Relaxed crystal structures

MnPt3O6 (Cmmm), relaxed in r2SCAN:
{"group": "Cmmm", "cell": {"a": 7.146, "b": 10.03, "c": 3.181}, "sites": [["Mn", "2a", 0, 0, 0], ["Pt", "2b", 0.5, 0, 0], ["Pt", "4f", 0.25, 0.25, 0.5], ["O", "4j", 0, 0.152, 0.5], ["O", "8p", 0.2109, 0.3723, 0]]}

PdPt2RhO6 (Cmmm), relaxed in r2SCAN:
{"group": "Cmmm", "cell": {"a": 7.291, "b": 10.027, "c": 3.125}, "sites": [["Rh", "2a", 0, 0, 0], ["Pd", "2b", 0.5, 0, 0], ["Pt", "4f", 0.25, 0.25, 0.5], ["O", "4j", 0, 0.143, 0.5], ["O", "8p", 0.2031, 0.3707, 0]]}

ZnPt2RhO6 (Cmmm), relaxed in r2SCAN:
{"group": "Cmmm", "cell": {"a": 7.098, "b": 10.018, "c": 3.125}, "sites": [["Zn", "2a", 0, 0, 0], ["Rh", "2b", 0.5, 0, 0], ["Pt", "4f", 0.25, 0.25, 0.5], ["O", "4j", 0, 0.1486, 0.5], ["O", "8p", 0.2065, 0.3718, 0]]}

ZnMnPt2O6 (Cmmm), relaxed in r2SCAN:
{"group": "Cmmm", "cell": {"a": 6.948, "b": 9.855, "c": 3.198}, "sites": [["Zn", "2a", 0, 0, 0], ["Mn", "2b", 0.5, 0, 0], ["Pt", "4f", 0.25, 0.25, 0.5], ["O", "4j", 0, 0.1442, 0.5], ["O", "8p", 0.1996, 0.3721, 0]]}

NaMnPt2O6 (Cmmm), relaxed in r2SCAN:
{"group": "Cmmm", "cell": {"a": 7.106, "b": 10.143, "c": 3.116}, "sites": [["Na", "2a", 0, 0, 0], ["Mn", "2b", 0.5, 0, 0], ["Pt", "4f", 0.25, 0.25, 0.5], ["O", "4j", 0, 0.1657, 0.5], ["O", "8p", 0.1938, 0.3715, 0]]}

PtSc2MoO6 (Cmmm), relaxed in r2SCAN:
{"group": "Cmmm", "cell": {"a": 7.061, "b": 9.869, "c": 3.349}, "sites": [["Mo", "2a", 0, 0, 0], ["Pt", "2b", 0.5, 0, 0], ["Sc", "4f", 0.25, 0.25, 0.5], ["O", "4j", 0, 0.1336, 0.5], ["O", "8p", 0.2263, 0.3779, 0]]}

PtAl2MoO6 (Cmmm), relaxed in r2SCAN:
{"group": "Cmmm", "cell": {"a": 7.06, "b": 9.634, "c": 2.83}, "sites": [["Mo", "2a", 0, 0, 0], ["Pt", "2b", 0.5, 0, 0], ["Al", "4f", 0.25, 0.25, 0.5], ["O", "4j", 0, 0.1701, 0.5], ["O", "8p", 0.2209, 0.3746, 0]]}

PtSc2TcO6 (Cmmm), relaxed in r2SCAN:
{"group": "Cmmm", "cell": {"a": 7, "b": 9.775, "c": 3.376}, "sites": [["Tc", "2a", 0, 0, 0], ["Pt", "2b", 0.5, 0, 0], ["Sc", "4f", 0.25, 0.25, 0.5], ["O", "4j", 0, 0.1301, 0.5], ["O", "8p", 0.2281, 0.378, 0]]}

PtGa2MoO6 (Cmmm), relaxed in r2SCAN:
{"group": "Cmmm", "cell": {"a": 7.093, "b": 9.776, "c": 3.016}, "sites": [["Mo", "2a", 0, 0, 0], ["Pt", "2b", 0.5, 0, 0], ["Ga", "4f", 0.25, 0.25, 0.5], ["O", "4j", 0, 0.1552, 0.5], ["O", "8p", 0.2232, 0.377, 0]]}

PtGa2MoO6 (Cmmm), relaxed in HSE06:
{"group": "Cmmm", "cell": {"a": 7.017, "b": 9.688, "c": 3.087}, "sites": [["Mo", "2a", 0, 0, 0], ["Pt", "2b", 0.5, 0, 0], ["Ga", "4f", 0.25, 0.25, 0.5], ["O", "4j", 0, 0.1492, 0.5], ["O", "8p", 0.225, 0.3761, 0]]}

PtGa2WO6 (Cmmm), relaxed in r2SCAN:
{"group": "Cmmm", "cell": {"a": 7.094, "b": 9.834, "c": 2.963}, "sites": [["W", "2a", 0, 0, 0], ["Pt", "2b", 0.5, 0, 0], ["Ga", "4f", 0.25, 0.25, 0.5], ["O", "4j", 0, 0.1596, 0.5], ["O", "8p", 0.2255, 0.3789, 0]]}

NiPt3O6 (Cmmm), relaxed in r2SCAN:
{"group": "Cmmm", "cell": {"a": 7.143, "b": 9.881, "c": 3.156}, "sites": [["Ni", "2a", 0, 0, 0], ["Pt", "2b", 0.5, 0, 0], ["Pt", "4f", 0.25, 0.25, 0.5], ["O", "4j", 0, 0.1461, 0.5], ["O", "8p", 0.2106, 0.3729, 0]]}
